Relaxed structures: InAs0.125P0.875/In0.3125Al0.6875As on GaAs0.75Sb0.25(001)

Each layer is strained to the substrate's lattice, and an alloy is one quasirandom cell.

Bulk InAs0.125P0.875, strained in its (001) plane (InAs0.125P0.875), relaxed in r2SCAN+rVV10:
{"group": "C2", "cell": {"a": 11.532, "b": 11.532, "c": 12.138, "beta": 90.0}, "sites": [["As", "4c", 0.1259, 0.1247, 0.1259], ["In", "2a", 0, 0.2551, 0], ["In", "2a", 0, 0.7498, 0], ["In", "2b", 0, 0.25, 0.5], ["In", "2b", 0, 0.7493, 0.5], ["In", "4c", 0.0003, 0.5005, 0.7492], ["In", "4c", 0.0026, 0.9975, 0.7467], ["In", "4c", 0.2472, 0.7521, 0.746], ["In", "4c", 0.2474, 0.4976, 0.0033], ["In", "4c", 0.2497, 0.5004, 0.5007], ["In", "4c", 0.2499, 0.7499, 0.2501], ["P", "4c", 0.124, 0.6252, 0.126], ["P", "4c", 0.1241, 0.6248, 0.624], ["P", "4c", 0.1247, 0.376, 0.376], ["P", "4c", 0.1248, 0.874, 0.8741], ["P", "4c", 0.1252, 0.8741, 0.376], ["P", "4c", 0.1253, 0.376, 0.8738], ["P", "4c", 0.126, 0.1253, 0.624]]}

A superlattice of the two layers (15 Al, 28 As, 33 In and 20 P atoms), relaxed in r2SCAN:
96
Lattice="8.1544 0 0 0 8.1544 0 0 0 35.6664" pbc="T T T"
In 8.133 8.119 0.703
In 0.019 4.112 0.79
In 4.06 4.101 0.82
In 4.102 8.131 0.764
P 2.027 4.109 2.323
P 6.128 4.093 2.281
As 2.02 8.124 2.3
P 6.138 8.138 2.262
In 6.161 2.034 3.754
In 1.992 2.075 3.808
In 6.122 6.119 3.809
In 2.034 6.081 3.888
As 4.091 2.04 5.322
P 8.139 2.042 5.333
P 4.098 6.111 5.342
P 8.134 6.111 5.35
In 8.151 0.002 6.836
In 8.145 4.074 6.844
In 4.085 4.11 6.88
In 4.08 8.118 6.874
P 2.027 4.08 8.356
P 6.126 4.08 8.36
P 2.028 8.149 8.353
P 6.126 8.15 8.358
In 6.119 2.04 9.846
In 2.035 2.035 9.854
In 2.03 6.117 9.861
In 6.124 6.112 9.853
P 4.084 2.043 11.342
P 4.083 6.108 11.346
P 8.147 2.036 11.359
P 8.148 6.115 11.361
In 4.121 0.001 12.829
In 4.082 4.072 12.852
In 8.149 4.079 12.855
In 8.111 8.149 12.856
P 2.038 4.075 14.339
P 6.116 4.081 14.36
P 6.101 8.144 14.401
As 2.054 8.151 14.385
In 2.022 2.097 15.898
In 6.131 2.054 15.869
In 2.062 6.052 15.901
In 6.091 6.092 15.899
P 8.149 2.047 17.39
P 0.01 6.105 17.353
As 4.082 2.149 17.485
P 4.065 6.002 17.452
In 0.032 8.138 18.849
In 0.017 4.092 18.875
Al 4.059 4.134 18.905
In 4.049 8.099 18.888
As 6.025 4.182 20.342
As 2.127 4.085 20.436
As 6.13 8.06 20.414
As 2.028 0.001 20.524
In 6.102 2.061 21.847
Al 6.112 6.103 21.829
Al 2.052 2.059 21.858
Al 2.044 6.102 21.858
As 4.097 6.117 23.233
As 8.136 6.104 23.228
As 0.093 2.048 23.334
As 3.981 2.041 23.354
Al 4.083 4.111 24.657
Al 8.147 4.105 24.661
Al 4.082 8.123 24.659
Al 8.147 8.124 24.663
As 2.04 4.189 25.99
As 2.049 8.047 26.011
As 6.101 0.001 26.08
As 6.112 4.077 26.059
In 2.06 2.052 27.473
Al 6.095 2.053 27.478
Al 2.054 6.104 27.472
Al 6.097 6.103 27.469
As 0.009 6.117 28.791
As 8.056 2.035 28.909
As 4.065 6.02 28.878
As 4.176 2.134 28.996
In 0.011 4.115 30.443
Al 4.073 4.114 30.429
In 0.008 8.114 30.449
In 4.073 8.119 30.437
As 6.013 4.202 31.896
As 2.145 4.081 31.968
As 6.113 8.043 32.018
As 2.046 0.003 32.072
Al 2.06 2.065 33.405
In 6.099 2.08 33.402
Al 2.063 6.095 33.403
Al 6.094 6.084 33.427
As 0.003 6.077 34.747
As 4.076 6.097 34.81
As 0.1 2.073 34.851
As 3.98 2.057 34.895
